Relaxed crystal structures

YCuSn (F-43m), relaxed in r2SCAN:
{"group": "F-43m", "cell": {"a": 6.45}, "sites": [["Y", "4b", 0.5, 0.5, 0.5], ["Cu", "4c", 0.25, 0.25, 0.25], ["Sn", "4a", 0, 0, 0]]}

SrCu2SnSe4 (Ama2), relaxed in r2SCAN:
{"group": "Ama2", "cell": {"a": 10.962, "b": 10.869, "c": 6.732}, "sites": [["Sr", "4a", 0, 0, 0], ["Cu", "8c", 0.1315, 0.2765, 0.8978], ["Sn", "4b", 0.25, 0.1512, 0.4029], ["Se", "4b", 0.25, 0.9393, 0.2329], ["Se", "4b", 0.25, 0.0982, 0.7729], ["Se", "8c", 0.0679, 0.2603, 0.2402]]}

Hf3Cu4Sn4 (P-43m), relaxed in r2SCAN:
{"group": "P-43m", "cell": {"a": 6.111}, "sites": [["Hf", "3c", 0, 0.5, 0.5], ["Cu", "4e", 0.2497, 0.2497, 0.2497], ["Sn", "1b", 0.5, 0.5, 0.5], ["Sn", "3d", 0.5, 0, 0]]}

Hf3Cu4Sn4 (Cm), relaxed in r2SCAN:
{"group": "Cm", "cell": {"a": 14.382, "b": 4.32, "c": 7.47, "beta": 100.73}, "sites": [["Hf", "2a", 0.25, 0, 0.75], ["Hf", "2a", 0.5013, 0, 0.4925], ["Hf", "2a", 0.7474, 0, 0.2407], ["Cu", "2a", 0.0641, 0, 0.681], ["Cu", "2a", 0.3121, 0, 0.434], ["Cu", "2a", 0.5627, 0, 0.1842], ["Cu", "2a", 0.8112, 0, 0.9344], ["Sn", "2a", 0.8784, 0, 0.6315], ["Sn", "2a", 0.1226, 0, 0.3602], ["Sn", "2a", 0.3797, 0, 0.1173], ["Sn", "2a", 0.619, 0, 0.8749]]}

Hf3Cu4Sn4 (I-42m), relaxed in r2SCAN:
{"group": "I-42m", "cell": {"a": 6.117, "c": 12.205}, "sites": [["Hf", "2b", 0, 0, 0.5], ["Hf", "4d", 0, 0.5, 0.25], ["Cu", "8i", 0.2548, 0.2548, 0.1257], ["Sn", "4c", 0, 0.5, 0], ["Sn", "4e", 0, 0, 0.2402]]}

Ti3Cu4Sn4 (I-42m), relaxed in r2SCAN:
{"group": "I-42m", "cell": {"a": 5.971, "c": 11.951}, "sites": [["Ti", "2b", 0, 0, 0.5], ["Ti", "4d", 0, 0.5, 0.25], ["Cu", "8i", 0.2587, 0.2587, 0.127], ["Sn", "4c", 0, 0.5, 0], ["Sn", "4e", 0, 0, 0.239]]}

Ti3Cu4Sn4 (I-42m), relaxed in r2SCAN:
{"group": "I-42m", "cell": {"a": 5.972, "c": 23.9}, "sites": [["Ti", "4c", 0, 0.5, 0], ["Ti", "4d", 0, 0.5, 0.25], ["Ti", "4e", 0, 0, 0.3752], ["Cu", "8i", 0.2524, 0.2524, 0.0619], ["Cu", "8i", 0.2405, 0.2405, 0.3115], ["Sn", "2a", 0, 0, 0], ["Sn", "2b", 0, 0, 0.5], ["Sn", "4e", 0, 0, 0.2442], ["Sn", "8h", 0, 0.5, 0.125]]}

Ti3Cu4Sn4 (P-43m), relaxed in r2SCAN:
{"group": "P-43m", "cell": {"a": 5.977}, "sites": [["Ti", "3c", 0, 0.5, 0.5], ["Cu", "4e", 0.2528, 0.2528, 0.2528], ["Sn", "1b", 0.5, 0.5, 0.5], ["Sn", "3d", 0.5, 0, 0]]}

Ti3Cu4Sn4 (P-42m), relaxed in r2SCAN:
{"group": "P-42m", "cell": {"a": 5.972, "c": 17.917}, "sites": [["Ti", "1d", 0.5, 0.5, 0], ["Ti", "2g", 0, 0, 0.3333], ["Ti", "4m", 0, 0.5, 0.1666], ["Ti", "2f", 0.5, 0, 0.5], ["Cu", "4n", 0.2588, 0.2588, 0.0845], ["Cu", "4n", 0.2474, 0.2474, 0.4174], ["Cu", "4n", 0.241, 0.241, 0.7515], ["Sn", "2e", 0.5, 0, 0], ["Sn", "4m", 0, 0.5, 0.3332], ["Sn", "2g", 0, 0, 0.159], ["Sn", "2h", 0.5, 0.5, 0.1738], ["Sn", "1c", 0, 0, 0.5], ["Sn", "1b", 0.5, 0.5, 0.5]]}

Ti3Cu4Sn4 (I-42m), relaxed in r2SCANh:
{"group": "I-42m", "cell": {"a": 5.958, "c": 23.84}, "sites": [["Ti", "4c", 0, 0.5, 0], ["Ti", "4d", 0, 0.5, 0.25], ["Ti", "4e", 0, 0, 0.3752], ["Cu", "8i", 0.252, 0.252, 0.062], ["Cu", "8i", 0.2417, 0.2417, 0.3117], ["Sn", "2a", 0, 0, 0], ["Sn", "2b", 0, 0, 0.5], ["Sn", "4e", 0, 0, 0.2447], ["Sn", "8h", 0, 0.5, 0.125]]}

La3Cu3Sn2Se2 (I213), relaxed in r2SCAN:
{"group": "I2_13", "cell": {"a": 9.74}, "sites": [["La", "12b", 0.3671, 0, 0.25], ["Cu", "12b", 0.8723, 0, 0.25], ["Sn", "8a", 0.0779, 0.0779, 0.0779], ["Se", "8a", 0.324, 0.324, 0.324]]}
